Relaxed structures: P41212 Ti5Si4(100) on P-3m1 PtSe2(0001)

2 cells of Ti5Si4(100) on 13 of PtSe2(0001), with [01-1] along [7-5-20]; the film is strained by +0.7% and −4.1% in the plane and +0.9% along its normal. The learned potential PET-MAD placed the film on the substrate, for up to three pairs of terminations. DFT then relaxed up to 6 Å on each side of the interface, with the rest of the substrate held and the rest of the film rigid, and the same atoms of each slab alone.

The interface (39 Pt, 78 Se, 64 Si and 80 Ti atoms), relaxed in r2SCAN+rVV10:
261
Lattice="-3.7303 12.9221 0 -9.3257 -9.6915 0 0 0 40.96" pbc="T T F"
Se -9.32 -5.385 6.633
Se -5.59 -5.385 6.633
Se -11.185 -2.155 6.633
Se -7.455 -2.155 6.633
Se -3.725 -2.155 6.633
Se -9.32 1.076 6.633
Se -5.59 1.076 6.633
Se -1.86 1.076 6.633
Se -11.185 4.306 6.633
Se -7.455 4.306 6.633
Se -3.725 4.306 6.633
Se -5.59 7.537 6.633
Se -3.725 10.767 6.633
Pt -7.455 -6.462 7.938
Pt -9.32 -3.232 7.938
Pt -5.59 -3.232 7.938
Pt -11.186 -0.001 7.938
Pt -7.455 -0.001 7.938
Pt -3.725 -0.001 7.938
Pt -13.051 3.229 7.938
Pt -9.32 3.23 7.938
Pt -5.59 3.229 7.938
Pt -1.86 3.229 7.938
Pt -7.455 6.46 7.938
Pt -3.725 6.46 7.938
Pt -5.59 9.69 7.938
Se -9.323 -7.539 9.225
Se -7.458 -4.309 9.225
Se -9.323 -1.078 9.225
Se -5.593 -1.078 9.225
Se -1.862 -1.078 9.225
Se -11.188 2.152 9.225
Se -7.458 2.152 9.225
Se -3.728 2.153 9.225
Se -9.323 5.383 9.225
Se -5.593 5.383 9.225
Se -1.862 5.383 9.225
Se -7.458 8.614 9.225
Se -3.728 8.614 9.225
Se -9.326 -5.384 11.924
Se -5.595 -5.384 11.924
Se -11.191 -2.154 11.924
Se -7.461 -2.154 11.924
Se -3.73 -2.154 11.924
Se -9.326 1.077 11.924
Se -5.595 1.077 11.924
Se -1.865 1.077 11.924
Se -11.191 4.307 11.924
Se -7.461 4.307 11.924
Se -3.73 4.307 11.924
Se -5.595 7.538 11.924
Se -3.73 10.768 11.924
Pt -7.461 -6.461 13.227
Pt -9.326 -3.23 13.227
Pt -5.595 -3.23 13.227
Pt -11.191 0 13.227
Pt -7.461 0 13.227
Pt -3.73 0 13.227
Pt 0 0 13.227
Pt -9.326 3.231 13.227
Pt -5.595 3.23 13.227
Pt -1.865 3.23 13.227
Pt -7.461 6.461 13.227
Pt -3.73 6.461 13.227
Pt -5.595 9.692 13.227
Se -9.326 -7.538 14.53
Se -7.461 -4.307 14.53
Se -9.326 -1.077 14.53
Se -5.595 -1.077 14.53
Se -1.865 -1.077 14.53
Se -11.191 2.154 14.53
Se -7.461 2.154 14.53
Se -3.73 2.154 14.53
Se -9.326 5.384 14.53
Se -5.595 5.384 14.53
Se -1.865 5.384 14.53
Se -7.461 8.615 14.53
Se -3.73 8.615 14.53
Se -11.143 -2.152 16.942
Se -5.638 7.474 16.888
Se -9.362 -5.351 17.009
Se -5.643 -5.391 16.995
Se -3.759 4.236 17.026
Se -3.694 10.754 16.954
Se -7.4 -2.066 17.077
Se -3.681 -1.976 17.137
Se -9.217 1.158 17.219
Se -7.59 4.288 17.167
Se -5.548 1.096 17.259
Se -1.719 1.075 17.392
Se -11.228 4.269 17.361
Pt -3.729 6.453 18.16
Pt -5.555 9.749 18.222
Pt -9.318 -3.188 18.272
Pt -5.513 -3.171 18.311
Pt -11.139 -0.012 18.262
Pt -7.527 6.496 18.303
Pt -7.46 -6.387 18.367
Pt -5.636 3.278 18.407
Pt -1.87 3.364 18.419
Pt -7.388 0.005 18.514
Pt -3.651 0.042 18.611
Pt -9.303 3.244 18.636
Pt -13.01 3.208 18.706
Se -7.342 8.646 19.537
Se -3.824 8.591 19.535
Se -5.673 5.529 19.616
Se -1.904 5.574 19.642
Se -7.409 -4.257 19.664
Se -9.319 -1.101 19.677
Se -11.15 2 19.798
Se -3.693 2.292 19.799
Se -9.334 5.604 19.946
Se -9.305 -6.803 20.007
Se -5.449 -1.149 20.004
Se -7.381 2.022 20.028
Se -1.646 -1.209 20.17
Ti -5.252 -3.626 21.342
Ti -0.515 0.854 21.329
Ti -4.622 6.826 21.63
Ti -9.44 2.099 21.662
Ti -3.53 -0.512 21.756
Si -10.479 -0.248 21.752
Si -5.785 4.498 21.78
Ti -8.175 -5.341 21.857
Si -3.47 9.219 21.908
Si -2.67 2.07 22.061
Si -8.124 4.407 22.064
Si -7.322 -2.497 22.166
Si -7.044 7.713 22.422
Si -10.611 -4.724 22.612
Si -6.025 0.021 22.573
Si -11.73 2.831 22.599
Ti -9.304 6.499 22.596
Ti -6.808 2.4 22.705
Ti -4.64 11.278 22.673
Si -8.102 -7.714 22.941
Si -3.407 -2.829 22.93
Ti -11.429 -2.347 22.864
Ti -3.777 4.28 23.121
Ti -8.513 -0.491 23.187
Si -6.437 -4.287 23.571
Si -1.774 0.503 23.619
Ti -5.118 8.755 23.789
Ti -9.805 3.953 23.876
Ti -8.811 -3.551 23.983
Ti -4.169 1.235 23.952
Ti -6.603 5.649 24
Ti -11.256 0.771 24.101
Ti -0.986 2.975 24.093
Ti -5.574 -1.866 24.162
Si -8.79 1.74 24.235
Si -4.119 6.539 24.217
Si -5.598 3.212 24.819
Ti -7.326 -6.305 24.852
Si -10.244 -1.627 24.913
Ti -2.669 -1.482 24.891
Ti -8 8.279 24.972
Ti -6.67 0.739 25.122
Ti -12.666 3.408 25.055
Ti -2.002 5.582 25.138
Si -3.248 3.225 25.343
Si -8.747 5.644 25.334
Si -4.106 10.442 25.341
Si -7.888 -1.606 25.354
Si -10.282 2.529 25.919
Si -5.632 7.375 25.879
Si -9.153 -5.007 25.992
Si -4.496 -0.16 25.997
Ti -6.87 -3.715 26.157
Ti -2.216 1.129 26.153
Ti -9.254 0.237 26.296
Ti -7.696 3.32 26.257
Ti -4.609 5.066 26.276
Ti -3.047 8.147 26.26
Si -9.068 -7.354 26.388
Si -4.399 -2.522 26.405
Si -5.935 -5.847 27.009
Si -1.272 -1.001 27.009
Ti -9.525 -2.784 27.288
Ti -6.419 -1.204 27.282
Ti -11.982 1.441 27.338
Ti -4.862 2.062 27.288
Ti -1.756 3.642 27.282
Ti -10.504 4.586 27.333
Ti -7.319 6.286 27.338
Ti -5.841 9.432 27.333
Si -7.32 1.101 27.611
Si -2.657 5.947 27.611
Ti -5.095 -3.879 28.304
Si -10.583 -0.478 28.27
Ti -0.432 0.967 28.304
Si -5.92 4.367 28.27
Ti -8.126 -5.528 28.353
Ti -3.463 -0.682 28.353
Ti -9.483 1.997 28.465
Ti -4.821 6.843 28.465
Si -8.283 4.307 28.637
Si -3.62 9.153 28.637
Si -7.421 -2.911 28.72
Si -2.759 1.935 28.72
Si -10.487 -4.62 29.281
Si -5.824 0.226 29.281
Si -11.645 2.902 29.31
Si -6.983 7.748 29.31
Ti -9.251 6.45 29.489
Ti -4.588 11.295 29.489
Ti -8.418 -0.58 29.615
Ti -3.755 4.265 29.615
Si -7.957 -7.654 29.728
Si -3.294 -2.809 29.728
Ti -6.887 2.517 29.676
Ti -2.224 7.363 29.676
Si -6.485 -4.347 30.402
Si -1.822 0.499 30.402
Ti -11.269 0.673 30.545
Ti -6.607 5.519 30.545
Ti -9.746 3.885 30.63
Ti -5.083 8.73 30.63
Ti -8.819 -3.548 30.738
Ti -5.608 -1.863 30.747
Ti -4.156 1.297 30.738
Ti -0.945 2.983 30.747
Si -8.837 1.575 30.952
Si -4.175 6.421 30.952
Si -10.208 -1.537 31.582
Si -5.545 3.308 31.582
Ti -7.289 -6.337 31.718
Ti -2.627 -1.492 31.718
Ti -12.66 3.46 31.658
Ti -7.997 8.306 31.658
Ti -6.637 0.748 31.808
Ti -1.974 5.594 31.808
Si -8.66 5.661 31.941
Si -3.997 10.507 31.941
Si -7.828 -1.581 32.018
Si -3.165 3.265 32.018
Si -10.438 2.385 32.589
Si -5.775 7.231 32.589
Ti -7.823 3.258 32.728
Ti -3.161 8.104 32.728
Si -9.13 -5.023 32.822
Si -4.467 -0.177 32.822
Ti -6.83 -3.707 32.944
Ti -2.167 1.139 32.944
Ti -9.154 0.255 33.146
Ti -4.491 5.101 33.146
Si -9.176 -7.397 33.249
Si -4.513 -2.551 33.249
Ti -10.275 4.653 33.63
Ti -5.612 9.499 33.63
Ti -9.534 -2.683 33.734
Ti -4.871 2.163 33.734
Si -9.351 7.076 33.724
Si -4.688 11.922 33.724
Ti -11.891 0.908 33.956
Ti -7.229 5.754 33.956
Ti -6.566 -1.035 34.051
Ti -1.903 3.81 34.051
Si -7.219 1.382 34.371
Si -2.556 6.228 34.371

The strained slab of P41212 Ti5Si4(100) alone (64 Si and 80 Ti atoms), relaxed in r2SCAN+rVV10:
144
Lattice="-3.7303 12.9221 0 -9.3257 -9.6915 0 0 0 25.92" pbc="T T F"
Ti -5.18 -3.956 6.545
Ti -0.517 0.889 6.545
Si -10.699 -0.014 6.595
Si -8.309 4.326 6.627
Si -6.036 4.832 6.595
Si -3.646 9.172 6.627
Ti -9.162 1.87 6.747
Ti -4.499 6.716 6.747
Ti -8.151 -5.287 6.977
Si -7.321 -2.722 7.017
Ti -3.488 -0.441 6.977
Si -2.659 2.124 7.017
Si -11.588 2.684 7.345
Si -6.925 7.529 7.345
Si -10.77 -4.657 7.511
Si -6.107 0.189 7.511
Ti -9.249 6.446 7.708
Ti -4.586 11.291 7.708
Si -8.032 -7.688 7.851
Si -3.369 -2.842 7.851
Ti -11.471 -2.218 7.874
Ti -6.809 2.627 7.874
Ti -8.645 -0.587 8.084
Ti -3.982 4.259 8.084
Si -6.453 -4.308 8.649
Si -1.79 0.538 8.649
Ti -9.743 3.911 8.762
Ti -5.08 8.757 8.762
Ti -8.853 -3.546 8.929
Ti -4.19 1.3 8.929
Ti -5.616 -1.841 9.014
Ti -0.953 3.005 9.014
Ti -11.228 0.75 9.111
Ti -6.565 5.596 9.111
Si -8.769 1.692 9.249
Si -4.106 6.538 9.249
Ti -7.341 -6.325 9.849
Ti -2.678 -1.479 9.849
Si -10.253 -1.628 9.918
Si -5.59 3.218 9.918
Ti -12.631 3.42 9.894
Ti -7.968 8.266 9.894
Ti -6.659 0.736 10.112
Ti -1.996 5.582 10.112
Si -7.884 -1.599 10.307
Si -3.221 3.246 10.307
Si -8.761 5.624 10.31
Si -4.098 10.469 10.31
Si -10.29 2.547 10.873
Si -5.627 7.393 10.873
Si -9.148 -4.996 10.97
Si -4.486 -0.151 10.97
Ti -6.874 -3.699 11.148
Ti -2.211 1.147 11.148
Si -9.081 -7.374 11.338
Si -4.418 -2.528 11.338
Ti -9.255 0.233 11.285
Ti -7.71 3.323 11.255
Ti -4.592 5.078 11.285
Ti -3.047 8.169 11.255
Si -5.932 -5.836 11.989
Si -1.269 -0.99 11.989
Ti -9.523 -2.773 12.268
Ti -6.416 -1.193 12.262
Ti -11.979 1.452 12.317
Ti -4.86 2.073 12.268
Ti -1.753 3.653 12.262
Ti -10.501 4.598 12.312
Ti -7.316 6.298 12.317
Ti -5.838 9.443 12.312
Si -7.317 1.113 12.59
Si -2.654 5.958 12.59
Si -10.58 -0.467 13.249
Si -5.917 4.379 13.249
Ti -8.123 -5.516 13.332
Ti -5.092 -3.867 13.284
Ti -3.46 -0.671 13.332
Ti -0.429 0.978 13.284
Ti -9.481 2.009 13.444
Ti -4.818 6.854 13.444
Si -8.28 4.318 13.617
Si -3.617 9.164 13.617
Si -7.419 -2.9 13.7
Si -2.756 1.946 13.7
Si -10.485 -4.609 14.261
Si -5.822 0.237 14.261
Si -11.643 2.913 14.29
Si -6.98 7.759 14.29
Ti -9.248 6.461 14.468
Ti -4.586 11.307 14.468
Ti -8.415 -0.569 14.595
Ti -3.752 4.277 14.595
Si -7.954 -7.643 14.707
Si -3.292 -2.798 14.707
Ti -6.885 2.528 14.656
Ti -2.222 7.374 14.656
Si -6.482 -4.335 15.382
Si -1.82 0.51 15.382
Ti -11.267 0.684 15.524
Ti -6.604 5.53 15.524
Ti -9.743 3.896 15.609
Ti -5.08 8.742 15.609
Ti -8.817 -3.537 15.718
Ti -5.605 -1.852 15.727
Ti -4.154 1.309 15.718
Ti -0.942 2.994 15.727
Si -8.835 1.586 15.932
Si -4.172 6.432 15.932
Si -10.205 -1.526 16.562
Si -5.542 3.32 16.562
Ti -12.657 3.471 16.637
Ti -7.994 8.317 16.637
Ti -7.287 -6.326 16.697
Ti -2.624 -1.48 16.697
Ti -6.634 0.759 16.788
Ti -1.972 5.605 16.788
Si -8.657 5.673 16.921
Si -3.994 10.518 16.921
Si -7.825 -1.57 16.997
Si -3.162 3.276 16.997
Si -10.435 2.396 17.569
Si -5.773 7.242 17.569
Ti -7.821 3.269 17.708
Ti -3.158 8.115 17.708
Si -9.127 -5.012 17.801
Si -4.465 -0.166 17.801
Ti -6.827 -3.696 17.924
Ti -2.164 1.15 17.924
Ti -9.151 0.266 18.125
Ti -4.488 5.112 18.125
Si -9.173 -7.386 18.229
Si -4.511 -2.54 18.229
Ti -10.272 4.665 18.609
Ti -5.609 9.51 18.609
Si -5.618 -5.835 18.704
Ti -9.531 -2.671 18.713
Si -0.955 -0.989 18.704
Ti -4.868 2.174 18.713
Ti -11.889 0.92 18.935
Ti -7.226 5.765 18.935
Ti -6.563 -1.024 19.03
Ti -1.9 3.821 19.03
Si -7.216 1.394 19.35
Si -2.553 6.239 19.35
